Relaxed surfaces of AlN2Ga (P3m1)

Miller indices refer to the conventional cell with roughly a = 3.1 Å, c = 5.1 Å. A slab's termination, or an adsorbate's site, needn't be the most stable one. Unless it was free, the lattice is the bulk crystal's, which may come from another functional.

A (10-10) slab (6 Al, 6 Ga and 12 N atoms), relaxed in r2SCAN with the first 8 atoms held:
24
Lattice="3.1434 0 0 0 5.0931 0 0 0 28.4588" pbc="T T F"
Al 1.572 0.001 12.415
N 1.572 1.895 12.415
Ga 0 2.558 13.322
N 0 4.52 13.322
Al 0 0.001 15.137
N 0 1.895 15.137
Ga 1.572 2.558 16.044
N 1.572 4.52 16.044
N 1.572 1.883 6.951
Al 1.572 0.143 7.259
Ga 0 2.524 7.754
N 0 4.495 7.884
Al 0 0.01 9.741
N 0 1.894 9.674
Ga 1.572 2.539 10.577
N 1.572 4.512 10.602
N 1.572 1.889 17.87
Al 1.572 5.083 17.869
Ga 0 2.575 18.74
N 0 4.519 18.748
N 0 1.858 20.618
Al 0 5.064 20.641
Ga 1.572 2.689 21.255
N 1.572 4.487 21.384

A (11-20) slab (7 Al, 7 Ga and 14 N atoms), relaxed in r2SCAN:
28
Lattice="5.0931 0 0 0 5.4446 0 0 0 23.3702" pbc="T T F"
N 1.863 3.654 6.918
N 4.468 1.832 7.038
Ga 2.648 1.994 7.14
Al 0.107 3.463 7.192
N 1.876 0.905 8.516
Al 5.076 0.889 8.512
Ga 2.543 4.549 8.47
N 4.503 4.535 8.547
Ga 2.553 1.813 10.118
N 4.515 1.799 10.121
N 1.891 3.634 10.097
Al 5.087 3.616 10.131
N 1.887 0.901 11.685
Al 5.085 0.897 11.685
Ga 2.547 4.527 11.685
N 4.51 4.529 11.685
N 4.515 1.799 13.25
Al 5.087 3.616 13.24
Ga 2.553 1.813 13.252
N 1.891 3.634 13.273
N 4.503 4.535 14.824
N 1.876 0.905 14.854
Al 5.076 0.889 14.859
Ga 2.543 4.549 14.9
Ga 2.648 1.994 16.23
Al 0.107 3.463 16.178
N 4.468 1.832 16.333
N 1.863 3.654 16.452

A (10-13) slab (16 Al, 16 Ga and 32 N atoms), relaxed in r2SCAN with the first 28 atoms held:
64
Lattice="6.2868 0 0 1.5717 9.6248 0 0 0 24.4212" pbc="T T F"
N 3.143 8.167 10.075
N 6.287 8.167 10.075
Al 1.572 9.241 10.082
Al 4.715 9.241 10.082
N 1.572 2.928 10.249
N 4.715 2.928 10.249
Ga 3.143 2.509 11.292
Ga 6.287 2.509 11.292
N 1.572 5.857 11.516
N 4.715 5.857 11.516
Al 3.143 6.931 11.523
Al 6.287 6.931 11.523
N 3.143 0.618 11.689
N 6.287 0.618 11.689
Ga 1.572 0.199 12.732
Ga 4.715 0.199 12.732
N 3.143 3.547 12.956
N 6.287 3.547 12.956
Al 1.572 4.621 12.964
Al 4.715 4.621 12.964
N 3.143 7.933 13.13
N 6.287 7.933 13.13
Ga 1.572 7.514 14.173
Ga 4.715 7.514 14.173
N 1.572 1.237 14.397
N 4.715 1.237 14.397
Al 3.143 2.311 14.404
Al 6.287 2.311 14.404
Ga 1.946 9.367 7.07
Ga 4.34 9.368 7.069
N 4.718 3.19 7.244
N 1.569 3.215 7.256
Al 3.148 4.017 7.431
Al 6.283 4.032 7.438
N 1.552 7.6 7.359
N 4.735 7.601 7.357
Ga 3.144 7.132 8.304
Ga 6.286 7.198 8.317
N 3.148 0.875 8.633
N 6.283 0.874 8.635
Al 1.571 1.947 8.607
Al 4.716 1.916 8.599
N 3.147 5.271 8.803
N 6.283 5.291 8.802
Ga 1.565 4.841 9.83
Ga 4.722 4.839 9.836
N 1.593 5.598 14.602
N 4.695 5.62 14.609
Ga 3.143 5.191 15.709
Ga 6.288 5.27 15.659
N 1.574 8.508 15.779
Al 1.481 0.001 15.891
Al 6.379 9.623 15.895
N 6.283 3.409 16
N 4.713 8.704 15.951
N 3.143 3.215 16.164
Ga 1.476 2.624 16.876
Ga 4.808 2.622 16.879
Al 1.576 7.154 17.041
Al 4.711 7.196 17.062
N 3.152 6.349 17.236
N 6.279 6.376 17.231
N 0.774 0.98 17.389
N 5.515 0.98 17.391
